Relaxed crystal structures

RuGe (P213), relaxed in PBEsol:
{"group": "P2_13", "cell": {"a": 4.83}, "sites": [["Ru", "4a", 0.3703, 0.3703, 0.3703], ["Ge", "4a", 0.6628, 0.6628, 0.6628]]}
